Relaxed structures from a DFT study of these cases:
- tetrakis(dimethylamido)molybdenum adsorbed on AlN(0001), with NH2 on three in four of the top Al atoms and NH3 on the rest
- the reaction N-H* + Mo(NMe2)4 → N-Mo(NMe2)3* + HNMe2 (Mo(NMe2)4 = tetrakis(dimethylamido)molybdenum) on AlN(0001), with NH2 on three in four of the top Al atoms and NH3 on the rest

They can include metastable forms and reference structures, such as a clean host or a free molecule. Learned potentials proposed many of the starting structures, and made any amorphous part.

A slab (Al48C8H60MoN64), relaxed in r2SCAN+rVV10 with the first 57 atoms held:
181
Lattice="10.7517 0 0 -5.3759 9.3113 0 0 0 32.5" pbc="T T F"
H 1.787 0.009 6
H -0.886 1.552 6
H 1.786 3.095 6
H 7.163 3.113 6
H 4.49 4.656 6
H 1.787 6.216 6
H 7.163 6.199 6
H -0.885 7.759 6
H 1.787 9.303 6
N 7.169 0.002 7.022
N 4.48 1.552 7.023
N 9.854 1.552 7.022
N 1.793 3.106 7.022
N 7.169 3.103 7.022
N -0.896 4.656 7.023
N 4.478 4.656 7.022
N -3.583 6.209 7.023
N 1.793 6.206 7.022
N -0.897 7.76 7.023
N 4.48 7.759 7.023
N -3.583 9.31 7.023
Al 3.621 0.063 7.587
Al 0.896 1.552 7.617
Al 6.199 1.552 7.587
Al 3.62 3.04 7.587
Al -1.755 3.167 7.587
Al 0.823 4.656 7.587
Al 6.272 4.656 7.617
Al -1.755 6.144 7.587
Al 3.62 6.271 7.587
Al 0.896 7.76 7.617
Al 6.199 7.759 7.587
Al 3.621 9.248 7.587
N 3.584 0 9.482
N 8.96 0 9.482
N 0.896 1.552 9.482
N 6.272 1.552 9.482
N -1.792 3.104 9.482
N 3.584 3.104 9.482
N 0.896 4.656 9.482
N 6.272 4.656 9.482
N -1.792 6.208 9.482
N 3.584 6.208 9.482
N -4.48 7.759 9.482
N 0.896 7.759 9.482
Al 1.792 0 10.07
Al 7.168 0 10.07
Al -0.896 1.552 10.07
Al 4.48 1.552 10.07
Al 1.792 3.104 10.07
Al 7.168 3.104 10.07
Al -0.896 4.656 10.07
Al 4.48 4.656 10.07
Al -3.584 6.208 10.07
Al 1.792 6.208 10.07
Al -0.896 7.759 10.07
Al 4.48 7.759 10.07
N 1.791 0.006 11.948
N -0.89 1.552 11.947
N 7.164 3.11 11.947
N 7.163 6.204 11.948
N -0.89 7.758 11.948
N 1.789 9.306 11.947
N 4.478 1.553 11.957
N 1.79 3.103 11.954
N -0.894 4.657 11.957
N 4.482 4.654 11.954
N 1.792 6.21 11.954
N 4.48 7.757 11.957
Al 8.957 0.005 12.555
Al 0.898 1.553 12.583
Al 6.278 1.552 12.555
Al 3.579 3.107 12.571
Al 8.957 3.099 12.555
Al 0.901 4.658 12.571
Al 6.27 4.657 12.584
Al -1.798 6.213 12.559
Al 3.583 6.202 12.571
Al -4.473 7.762 12.559
Al 0.896 7.757 12.584
Al -1.793 9.304 12.558
N 8.957 0.006 14.43
N 6.28 1.551 14.431
N 8.955 3.098 14.43
N -1.804 6.213 14.437
N -4.471 7.767 14.437
N -1.789 9.3 14.437
N 0.899 1.554 14.463
N 3.577 3.1 14.46
N 0.896 4.664 14.46
N 6.269 4.658 14.465
N 3.59 6.202 14.46
N 0.897 7.755 14.465
Al 4.489 1.542 14.971
Al -0.909 4.655 14.97
Al 4.484 7.77 14.97
Al 1.799 0.008 15.072
Al 7.169 0.002 15.072
Al 9.852 1.551 15.068
Al 1.78 3.106 15.093
Al 7.17 3.102 15.072
Al 4.483 4.645 15.093
Al 1.799 6.215 15.094
Al 7.157 6.211 15.076
Al -0.893 7.75 15.074
N 7.108 0.001 16.933
N 1.885 0.085 16.933
N 4.528 1.46 16.905
N 9.885 1.494 16.927
N 1.65 3.147 16.939
N 7.202 3.156 16.933
N 4.51 4.51 16.94
N -1.004 4.67 16.902
N 7.05 6.246 16.938
N 1.899 6.305 16.942
N -0.871 7.644 16.936
N 4.539 7.846 16.902
H 5.369 0.921 17.19
H 3.658 0.992 17.216
H -0.068 2.055 17.225
H 6.318 3.567 17.235
H -1.888 4.203 17.185
H -0.984 5.656 17.218
H 5.382 7.337 17.22
H 1.817 8.339 17.232
H 4.58 8.848 17.176
H 1.102 0.591 17.332
H 4.592 2.407 17.284
H -0.214 4.148 17.285
H 7.018 5.312 17.334
H 3.692 7.429 17.291
H -0.048 8.086 17.333
H 7.891 0.456 17.387
H 9.101 1.938 17.391
H 7.208 2.249 17.387
H 1.772 4.034 17.406
H 3.672 4.175 17.394
H 2.607 5.752 17.404
H -2.893 6.662 17.388
H -1.638 8.139 17.378
H -3.541 8.492 17.389
H 2.004 2.41 17.534
H 4.953 5.203 17.527
H 1.074 6.345 17.526
H 3.427 2.706 19.304
H 0.099 3.174 19.313
H 3.4 0.221 19.387
H -5.199 9.109 19.355
H -1.653 3.331 19.575
H 3.843 8.758 19.67
C -0.661 3.578 19.986
H -0.577 4.676 19.984
H 5.082 7.544 20.049
C 4.867 8.624 20.053
C 3.028 2.717 20.329
C 3.066 0.319 20.429
H 2.398 3.603 20.438
N 2.256 1.517 20.598
H -2.895 8.743 20.677
H 3.892 2.817 21.003
H 3.965 0.333 21.064
N -0.468 3.045 21.321
N 5.03 9.188 21.379
Mo 0.654 1.508 21.703
H 8.248 3.283 21.886
H 3.04 8.756 21.99
C -1.49 3.526 22.237
H -1.437 4.619 22.343
C 4.08 8.625 22.324
H 4.249 7.546 22.453
H -1.349 3.082 23.224
H 4.194 9.103 23.298
N 1.199 1.602 23.56
H 1.205 3.696 23.634
H -3.942 8.842 23.764
C 1.54 2.846 24.23
C 1.662 0.447 24.31
H 2.623 2.941 24.396
H 2.746 0.483 24.493
H 1.054 2.906 25.215
H 1.169 0.392 25.291

A slab (Al48C8H60MoN64), relaxed in r2SCAN+rVV10 with the first 57 atoms held:
181
Lattice="10.7517 0 0 -5.3759 9.3113 0 0 0 32.5" pbc="T T F"
H 1.787 0.009 6
H -0.886 1.552 6
H 1.786 3.095 6
H 7.163 3.113 6
H 4.49 4.656 6
H 1.787 6.216 6
H 7.163 6.199 6
H -0.885 7.759 6
H 1.787 9.303 6
N 7.169 0.002 7.022
N 4.48 1.552 7.023
N 9.854 1.552 7.022
N 1.793 3.106 7.022
N 7.169 3.103 7.022
N -0.896 4.656 7.023
N 4.478 4.656 7.022
N -3.583 6.209 7.023
N 1.793 6.206 7.022
N -0.897 7.76 7.023
N 4.48 7.759 7.023
N -3.583 9.31 7.023
Al 3.621 0.063 7.587
Al 0.896 1.552 7.617
Al 6.199 1.552 7.587
Al 3.62 3.04 7.587
Al -1.755 3.167 7.587
Al 0.823 4.656 7.587
Al 6.272 4.656 7.617
Al -1.755 6.144 7.587
Al 3.62 6.271 7.587
Al 0.896 7.76 7.617
Al 6.199 7.759 7.587
Al 3.621 9.248 7.587
N 3.584 0 9.482
N 8.96 0 9.482
N 0.896 1.552 9.482
N 6.272 1.552 9.482
N -1.792 3.104 9.482
N 3.584 3.104 9.482
N 0.896 4.656 9.482
N 6.272 4.656 9.482
N -1.792 6.208 9.482
N 3.584 6.208 9.482
N -4.48 7.759 9.482
N 0.896 7.759 9.482
Al 1.792 0 10.07
Al 7.168 0 10.07
Al -0.896 1.552 10.07
Al 4.48 1.552 10.07
Al 1.792 3.104 10.07
Al 7.168 3.104 10.07
Al -0.896 4.656 10.07
Al 4.48 4.656 10.07
Al -3.584 6.208 10.07
Al 1.792 6.208 10.07
Al -0.896 7.759 10.07
Al 4.48 7.759 10.07
N 1.791 0.007 11.947
N -0.892 1.549 11.95
N 7.163 6.203 11.947
N -0.89 7.756 11.946
N 1.788 9.309 11.949
N 4.48 1.554 11.958
N 1.787 3.103 11.952
N 7.168 3.109 11.95
N -0.895 4.656 11.957
N 4.484 4.652 11.952
N 1.794 6.212 11.952
N 4.478 7.759 11.958
Al 8.953 0.004 12.565
Al 0.894 1.554 12.584
Al 6.279 1.555 12.563
Al 3.577 3.108 12.566
Al 8.961 3.097 12.563
Al 0.902 4.66 12.566
Al 6.271 4.655 12.584
Al -1.798 6.211 12.557
Al 3.586 6.2 12.566
Al -4.474 7.762 12.554
Al 0.897 7.76 12.582
Al -1.792 9.303 12.552
N 8.947 -0.001 14.446
N 6.278 1.562 14.444
N -1.782 3.094 14.443
N -1.805 6.21 14.434
N -4.472 7.769 14.43
N -1.786 9.297 14.426
N 0.894 1.554 14.464
N 3.568 3.101 14.453
N 0.9 4.671 14.453
N 6.27 4.656 14.464
N 3.597 6.195 14.452
N 0.896 7.759 14.461
Al 4.48 1.544 14.962
Al -0.901 4.66 14.972
Al 4.486 7.763 14.969
Al 1.804 0.005 15.058
Al 7.156 0.006 15.091
Al 9.851 1.539 15.093
Al 1.771 3.11 15.085
Al 7.185 3.109 15.082
Al 4.486 4.635 15.086
Al 1.807 6.224 15.077
Al 7.156 6.215 15.071
Al -0.896 7.747 15.069
N 7.008 0.033 16.935
N 1.893 0.099 16.918
N 9.917 1.418 16.936
N 4.451 1.461 16.891
N 1.608 3.163 16.933
N 7.259 3.248 16.92
N 4.528 4.468 16.936
N -0.962 4.72 16.906
N 1.935 6.349 16.919
N 7.036 6.254 16.936
N -0.851 7.635 16.935
N 4.562 7.799 16.9
H 1.047 0.574 17.231
H 5.264 0.894 17.181
H 3.56 1.002 17.174
H -1.865 4.305 17.189
H -0.909 5.718 17.194
H 5.4 7.259 17.196
H -0.024 8.143 17.248
H 4.647 8.792 17.175
H 4.532 2.407 17.27
H 6.351 3.444 17.329
H -0.19 4.169 17.287
H 7.061 5.289 17.262
H 3.7 7.408 17.287
H -0.214 2.096 17.368
H 1.79 4.043 17.395
H 3.674 4.194 17.402
H 2.595 5.741 17.381
H -2.915 6.678 17.391
H -1.615 8.116 17.397
H -3.525 8.512 17.385
H 1.958 8.509 17.41
H 7.308 0.833 17.472
H 9.117 1.295 17.539
H 1.967 2.407 17.502
H 7.759 2.617 17.529
H 5.011 5.152 17.504
H 1.1 6.434 17.483
H 5.891 2.505 19.207
H -5.198 9.223 19.223
H 3.478 6.169 19.348
H 6.007 0.769 19.497
H 1.02 1.449 19.474
H 7.727 3.933 19.584
H 1.023 7.139 19.575
C 6.307 1.746 19.884
N 7.756 1.856 19.935
C 0.645 0.545 19.975
H 4.773 7.155 20.048
C 3.754 6.801 20.204
C 8.144 3.213 20.302
H -1.521 3.309 20.282
N 2.847 7.924 20.33
H 1.515 0.018 20.393
C 1.467 7.498 20.513
H 5.828 1.906 20.867
H 0.848 8.336 20.856
Mo 8.584 0.382 21.026
N -0.317 0.876 21.009
H 3.736 6.159 21.098
H 7.787 3.506 21.305
H 1.384 6.701 21.265
H 0.634 2.696 21.518
C 0.271 1.775 21.996
H 1.132 1.306 22.492
H -0.465 2.045 22.753
H 6.324 0.788 22.918
N 8.338 0.21 22.955
H 4.882 8.764 23.345
C 7.062 0.388 23.618
C 3.936 8.928 23.859
H 1.299 8.755 24.031
H 3.585 7.962 24.25
H 7.143 1.098 24.454
H 9.498 0.267 24.726

A slab (Al48C8H60MoN64), relaxed in r2SCAN+rVV10 with the first 57 atoms held:
181
Lattice="10.7517 0 0 -5.3759 9.3113 0 0 0 32.5" pbc="T T F"
H 1.787 0.009 6
H -0.886 1.552 6
H 1.786 3.095 6
H 7.163 3.113 6
H 4.49 4.656 6
H 1.787 6.216 6
H 7.163 6.199 6
H -0.885 7.759 6
H 1.787 9.303 6
N 7.169 0.002 7.022
N 4.48 1.552 7.023
N 9.854 1.552 7.022
N 1.793 3.106 7.022
N 7.169 3.103 7.022
N -0.896 4.656 7.023
N 4.478 4.656 7.022
N -3.583 6.209 7.023
N 1.793 6.206 7.022
N -0.897 7.76 7.023
N 4.48 7.759 7.023
N -3.583 9.31 7.023
Al 3.621 0.063 7.587
Al 0.896 1.552 7.617
Al 6.199 1.552 7.587
Al 3.62 3.04 7.587
Al -1.755 3.167 7.587
Al 0.823 4.656 7.587
Al 6.272 4.656 7.617
Al -1.755 6.144 7.587
Al 3.62 6.271 7.587
Al 0.896 7.76 7.617
Al 6.199 7.759 7.587
Al 3.621 9.248 7.587
N 3.584 0 9.482
N 8.96 0 9.482
N 0.896 1.552 9.482
N 6.272 1.552 9.482
N -1.792 3.104 9.482
N 3.584 3.104 9.482
N 0.896 4.656 9.482
N 6.272 4.656 9.482
N -1.792 6.208 9.482
N 3.584 6.208 9.482
N -4.48 7.759 9.482
N 0.896 7.759 9.482
Al 1.792 0 10.07
Al 7.168 0 10.07
Al -0.896 1.552 10.07
Al 4.48 1.552 10.07
Al 1.792 3.104 10.07
Al 7.168 3.104 10.07
Al -0.896 4.656 10.07
Al 4.48 4.656 10.07
Al -3.584 6.208 10.07
Al 1.792 6.208 10.07
Al -0.896 7.759 10.07
Al 4.48 7.759 10.07
N 1.79 0.007 11.949
N 7.163 6.203 11.946
N -0.888 7.757 11.95
N 7.165 0 11.957
N -0.894 1.55 11.956
N 4.483 1.552 11.958
N 1.789 3.102 11.957
N 7.167 3.106 11.955
N -0.896 4.654 11.959
N 4.484 4.653 11.952
N 1.792 6.212 11.953
N 4.476 7.762 11.959
Al 8.953 0.005 12.574
Al 0.892 1.549 12.571
Al 6.277 1.554 12.577
Al 3.586 3.104 12.552
Al 8.957 3.098 12.569
Al 0.899 4.663 12.553
Al 6.273 4.655 12.58
Al -1.798 6.212 12.554
Al 3.585 6.203 12.562
Al -4.476 7.76 12.552
Al 0.9 7.761 12.585
Al -1.791 9.306 12.553
N 3.578 3.097 14.446
N -1.803 6.208 14.432
N 3.592 6.197 14.443
N -4.475 7.763 14.426
N -1.792 9.302 14.426
N 8.952 0.004 14.465
N 0.894 1.555 14.464
N 6.27 1.562 14.468
N -1.785 3.1 14.455
N 0.9 4.667 14.452
N 6.271 4.656 14.457
N 0.903 7.759 14.465
Al 4.473 1.539 15.002
Al 1.79 3.108 15.002
Al -0.902 4.663 14.977
Al 4.487 7.758 14.978
Al 7.155 0.006 15.108
Al 9.856 1.548 15.098
Al 7.174 3.117 15.098
Al 4.488 4.643 15.072
Al 1.811 6.223 15.09
Al 7.157 6.211 15.068
Al -0.896 7.752 15.054
Al -3.577 9.304 15.062
N 1.849 0.065 16.908
N 9.912 1.437 16.942
N 4.352 1.456 16.925
N 7.309 3.224 16.937
N 4.49 4.442 16.9
N -0.906 4.794 16.914
N 7.02 6.217 16.926
N 1.895 6.326 16.934
N -0.882 7.647 16.913
N 4.534 7.705 16.912
N 7.022 0.044 16.951
H -0.912 5.824 17.136
H 1.052 0.607 17.231
H 3.435 1.016 17.179
H 7.035 5.248 17.245
H 5.381 7.158 17.179
H 3.664 7.259 17.242
H -0.067 8.164 17.244
H 5.109 0.866 17.281
H 3.604 4.199 17.327
H -1.77 4.355 17.26
H 4.618 8.659 17.273
H 9.083 1.126 17.43
H 4.446 2.372 17.368
H 7.975 2.62 17.395
H -0.094 4.374 17.358
H 2.258 5.516 17.416
H 1.05 6.598 17.421
H -2.968 6.655 17.427
H -1.664 8.117 17.354
H -3.616 8.489 17.389
H 7.103 0.914 17.457
H -0.349 2.097 17.53
H 6.453 3.252 17.478
H 4.932 5.146 17.477
H 1.988 8.589 17.515
H 1.921 3.176 17.752
H 1.452 1.876 18.869
C 1.627 2.949 18.891
H 0.665 3.488 18.993
H 5.069 3.68 19.082
H 3.183 5.214 19.232
H -2.644 8.091 19.337
N 5.291 2.916 19.708
H -1.009 8.68 19.665
H 6.29 2.902 19.891
N 2.528 3.301 19.897
H 0.821 0.027 20.032
H 6.731 0.914 20.121
C 2.629 4.734 20.057
H 1.638 5.218 20.086
C -2.006 8.565 20.094
N 2.819 0.525 20.508
C 1.425 0.417 20.868
Mo 3.988 2.054 20.921
H -1.933 7.866 20.941
H 3.168 4.985 20.97
H 1.282 8.713 21.032
C 6.633 0.499 21.124
H 1.027 1.39 21.154
H 7.517 0.783 21.714
H -4.088 9.034 21.712
N 5.404 0.941 21.754
H 1.529 3.392 22.145
N 3.551 3.031 22.554
C 2.261 3.582 22.926
H -0.168 8.494 22.914
C 5.244 0.275 23.035
H 2.315 4.667 23.103
H 5.52 2.973 23.293
H 4.322 0.599 23.517
C 4.556 3.412 23.537
H 4.67 4.505 23.568
H 6.087 0.491 23.71
H 1.913 3.122 23.861
H 4.262 3.088 24.546

A slab (Al48C8H60MoN64), relaxed in r2SCAN+rVV10 with the first 57 atoms held:
181
Lattice="10.7517 0 0 -5.3759 9.3113 0 0 0 32.5" pbc="T T F"
H 1.787 0.009 6
H -0.886 1.552 6
H 1.786 3.095 6
H 7.163 3.113 6
H 4.49 4.656 6
H 1.787 6.216 6
H 7.163 6.199 6
H -0.885 7.759 6
H 1.787 9.303 6
N 7.169 0.002 7.022
N 4.48 1.552 7.023
N 9.854 1.552 7.022
N 1.793 3.106 7.022
N 7.169 3.103 7.022
N -0.896 4.656 7.023
N 4.478 4.656 7.022
N -3.583 6.209 7.023
N 1.793 6.206 7.022
N -0.897 7.76 7.023
N 4.48 7.759 7.023
N -3.583 9.31 7.023
Al 3.621 0.063 7.587
Al 0.896 1.552 7.617
Al 6.199 1.552 7.587
Al 3.62 3.04 7.587
Al -1.755 3.167 7.587
Al 0.823 4.656 7.587
Al 6.272 4.656 7.617
Al -1.755 6.144 7.587
Al 3.62 6.271 7.587
Al 0.896 7.76 7.617
Al 6.199 7.759 7.587
Al 3.621 9.248 7.587
N 3.584 0 9.482
N 8.96 0 9.482
N 0.896 1.552 9.482
N 6.272 1.552 9.482
N -1.792 3.104 9.482
N 3.584 3.104 9.482
N 0.896 4.656 9.482
N 6.272 4.656 9.482
N -1.792 6.208 9.482
N 3.584 6.208 9.482
N -4.48 7.759 9.482
N 0.896 7.759 9.482
Al 1.792 0 10.07
Al 7.168 0 10.07
Al -0.896 1.552 10.07
Al 4.48 1.552 10.07
Al 1.792 3.104 10.07
Al 7.168 3.104 10.07
Al -0.896 4.656 10.07
Al 4.48 4.656 10.07
Al -3.584 6.208 10.07
Al 1.792 6.208 10.07
Al -0.896 7.759 10.07
Al 4.48 7.759 10.07
N 1.791 0.007 11.945
N 7.162 6.203 11.945
N -0.889 7.757 11.946
N -0.892 1.549 11.952
N 4.481 1.554 11.958
N 1.786 3.103 11.951
N 7.168 3.108 11.951
N -0.894 4.655 11.957
N 4.483 4.652 11.951
N 1.794 6.212 11.951
N 4.478 7.759 11.958
N 1.788 9.31 11.951
Al 8.953 0.003 12.567
Al 0.896 1.554 12.582
Al 6.278 1.556 12.568
Al 3.575 3.106 12.566
Al 8.96 3.097 12.566
Al 0.903 4.661 12.567
Al 6.271 4.654 12.582
Al -1.798 6.211 12.552
Al 3.585 6.199 12.567
Al -4.474 7.763 12.553
Al 0.899 7.759 12.582
Al -1.792 9.305 12.552
N -1.784 3.097 14.449
N 3.563 3.098 14.45
N -1.804 6.211 14.426
N -4.47 7.768 14.428
N -1.789 9.298 14.427
N 0.897 1.553 14.461
N 6.275 1.564 14.453
N 0.902 4.675 14.453
N 6.271 4.655 14.461
N 3.597 6.193 14.452
N 0.9 7.759 14.461
N 3.572 9.308 14.451
Al 4.474 1.545 14.969
Al -0.9 4.664 14.969
Al 4.489 7.758 14.971
Al 1.803 0.003 15.063
Al 7.155 0.005 15.092
Al 9.858 1.54 15.083
Al 1.768 3.11 15.087
Al 7.179 3.114 15.091
Al 4.485 4.63 15.08
Al 1.81 6.225 15.087
Al 7.16 6.214 15.063
Al -0.895 7.749 15.056
N 1.875 0.112 16.924
N 7.004 0.055 16.937
N 9.889 1.392 16.923
N 4.422 1.473 16.901
N 1.58 3.168 16.931
N 7.3 3.219 16.936
N 4.537 4.437 16.919
N -0.939 4.751 16.901
N 7.031 6.225 16.923
N 1.951 6.363 16.931
N -0.852 7.637 16.916
N 4.584 7.754 16.902
H 1.021 0.583 17.222
H 5.209 0.891 17.215
H 3.515 1.036 17.174
H -1.836 4.36 17.216
H 7.079 5.258 17.24
H -0.871 5.757 17.167
H 5.418 7.189 17.172
H -0.036 8.154 17.242
H 4.698 8.727 17.213
H 4.518 2.427 17.263
H -0.161 4.197 17.27
H 3.716 7.363 17.278
H 7.182 0.917 17.43
H 9.063 1.097 17.421
H 7.965 2.637 17.424
H 1.793 4.039 17.396
H 3.686 4.201 17.409
H 2.602 5.753 17.405
H -2.971 6.685 17.425
H -1.631 8.091 17.377
H -3.513 8.549 17.437
H -0.353 2.082 17.459
H 1.89 2.4 17.511
H 6.446 3.309 17.472
H 5.068 5.089 17.48
H 1.13 6.483 17.509
H 1.974 8.577 17.468
H 5.821 6.083 19.344
H -1.533 6.599 19.33
H 0.424 0.091 19.369
H -1.617 9.079 19.381
H 9.437 0.264 19.708
H 4.088 5.853 19.688
H -0.206 1.607 20.033
H 5.24 4.547 20.014
C 5.11 5.64 20.046
C 10.45 0.511 20.068
C -1.956 6.584 20.344
H -2.57 5.686 20.449
C -1.982 8.988 20.413
H 2.775 0.552 20.626
N -2.763 7.772 20.586
H -1.109 6.511 21.045
H -1.102 9.012 21.074
N 10.693 0.003 21.404
N 5.337 6.157 21.382
Mo -4.343 7.74 21.719
H 3.343 5.821 22.037
H 8.694 0.299 22.064
C 4.382 5.614 22.333
C 9.73 0.526 22.358
H 9.812 1.62 22.435
H 4.486 4.522 22.41
H 9.91 0.101 23.346
H 4.552 6.042 23.323
N -3.754 7.716 23.565
H 1.734 0.491 23.734
H 7.138 5.628 23.672
C -3.329 6.508 24.252
C -3.345 8.909 24.288
H -2.24 6.483 24.409
H -2.257 8.943 24.446
H 6.951 6.433 25.242
H -3.818 8.949 25.279

A slab (Al48C8H60MoN64), relaxed in r2SCAN+rVV10 with the first 57 atoms held:
181
Lattice="10.7517 0 0 -5.3759 9.3113 0 0 0 32.5" pbc="T T F"
H 1.787 0.009 6
H -0.886 1.552 6
H 1.786 3.095 6
H 7.163 3.113 6
H 4.49 4.656 6
H 1.787 6.216 6
H 7.163 6.199 6
H -0.885 7.759 6
H 1.787 9.303 6
N 7.169 0.002 7.022
N 4.48 1.552 7.023
N 9.854 1.552 7.022
N 1.793 3.106 7.022
N 7.169 3.103 7.022
N -0.896 4.656 7.023
N 4.478 4.656 7.022
N -3.583 6.209 7.023
N 1.793 6.206 7.022
N -0.897 7.76 7.023
N 4.48 7.759 7.023
N -3.583 9.31 7.023
Al 3.621 0.063 7.587
Al 0.896 1.552 7.617
Al 6.199 1.552 7.587
Al 3.62 3.04 7.587
Al -1.755 3.167 7.587
Al 0.823 4.656 7.587
Al 6.272 4.656 7.617
Al -1.755 6.144 7.587
Al 3.62 6.271 7.587
Al 0.896 7.76 7.617
Al 6.199 7.759 7.587
Al 3.621 9.248 7.587
N 3.584 0 9.482
N 8.96 0 9.482
N 0.896 1.552 9.482
N 6.272 1.552 9.482
N -1.792 3.104 9.482
N 3.584 3.104 9.482
N 0.896 4.656 9.482
N 6.272 4.656 9.482
N -1.792 6.208 9.482
N 3.584 6.208 9.482
N -4.48 7.759 9.482
N 0.896 7.759 9.482
Al 1.792 0 10.07
Al 7.168 0 10.07
Al -0.896 1.552 10.07
Al 4.48 1.552 10.07
Al 1.792 3.104 10.07
Al 7.168 3.104 10.07
Al -0.896 4.656 10.07
Al 4.48 4.656 10.07
Al -3.584 6.208 10.07
Al 1.792 6.208 10.07
Al -0.896 7.759 10.07
Al 4.48 7.759 10.07
N 4.489 1.546 11.964
N 9.846 1.547 11.951
N 1.79 3.101 12.008
N 7.165 3.11 11.961
N -0.901 4.659 11.962
N 4.49 4.658 11.956
N 1.795 6.22 11.957
N 7.162 6.207 11.957
N -0.89 7.755 11.96
N 4.48 7.761 11.968
N -3.581 9.31 11.951
N 1.784 9.309 11.961
Al 0.869 1.512 12.533
Al 3.626 3.104 12.527
Al 0.882 4.695 12.526
Al 6.286 1.555 12.576
Al 8.953 3.1 12.558
Al 6.279 4.661 12.587
Al -1.806 6.216 12.563
Al 3.588 6.205 12.566
Al -4.475 7.759 12.566
Al 0.896 7.765 12.59
Al -1.788 9.301 12.562
Al 3.569 9.308 12.566
N 0.871 1.539 14.43
N -1.781 3.104 14.44
N 3.594 3.095 14.443
N 0.901 4.67 14.447
N -1.809 6.202 14.446
N -4.471 7.784 14.449
N -1.784 9.303 14.444
N 8.942 0 14.453
N 6.282 1.57 14.469
N 6.269 4.662 14.468
N 3.594 6.196 14.451
N 0.9 7.752 14.473
Al 1.788 3.09 14.641
Al 4.494 1.529 15.009
Al -0.906 4.659 14.981
Al 4.484 7.767 14.983
Al 1.815 0.011 15.099
Al 7.151 0.004 15.105
Al 9.835 1.545 15.072
Al 7.184 3.129 15.098
Al 4.492 4.654 15.093
Al 1.818 6.226 15.106
Al 7.148 6.222 15.094
Al -0.899 7.743 15.077
N 7.011 0.062 16.939
N 1.834 0.304 16.895
N 9.841 1.415 16.908
N 4.389 1.592 16.928
N 7.332 3.317 16.929
N 4.504 4.453 16.924
N -0.893 4.764 16.914
N 1.891 6.308 16.945
N 6.959 6.326 16.929
N -0.838 7.605 16.918
N 4.469 7.733 16.913
H -0.879 5.797 17.13
H 0.936 0.623 17.247
H 3.417 1.349 17.193
H 4.603 2.549 17.245
H -1.786 4.341 17.223
H 5.273 7.148 17.203
H 3.578 7.314 17.225
H 8.966 1.07 17.288
H -0.105 8.21 17.283
H 4.584 8.678 17.288
H 5.016 0.933 17.387
H 6.48 3.526 17.434
H -0.115 4.34 17.408
H 3.657 4.283 17.449
H 5.061 5.12 17.446
H 1.036 6.581 17.416
H -3.499 7.185 17.378
H 7.014 0.929 17.456
H -0.561 2.125 17.535
H 7.872 2.651 17.463
H 7.279 5.542 17.483
H 2.323 5.575 17.488
H -1.661 7.801 17.472
H 1.936 8.616 17.537
H -3.059 9.171 17.673
H 1.966 3.364 17.829
H 0.973 2.176 18.668
C 1.571 3.068 18.836
H 0.907 3.895 19.159
H 6.536 1.871 19.373
H 5.14 2.964 19.458
H -1.349 8.185 19.502
H 3.631 4.661 19.614
N -2.267 8.59 19.643
H -2.959 7.849 19.651
N 2.6 2.787 19.784
H 5.01 8.466 19.788
H -0.888 1.644 20.016
C 5.722 2.238 20.023
H 0.962 8.959 20.012
C 3.139 4.002 20.355
N 4.895 1.147 20.483
N 0.864 0.63 20.703
Mo 2.864 0.975 20.695
C 5.595 8.642 20.709
H 2.34 4.601 20.822
H -4.434 7.833 20.818
C 5.762 0.052 20.868
C -0.166 1.641 20.855
H 0.274 2.632 20.944
H 6.226 2.771 20.85
H 3.873 3.774 21.127
H -0.184 8.55 21.319
H 4.881 8.549 21.542
H 6.515 0.376 21.606
H -0.763 1.455 21.762
N 2.934 1.049 22.658
H 4.882 1.835 22.763
H 0.996 0.334 23.041
C 4.103 1.461 23.421
C 1.892 0.626 23.579
H 4.508 0.626 24.01
H 3.829 2.253 24.132
H -3.146 9.088 24.188
H 1.639 1.439 24.275
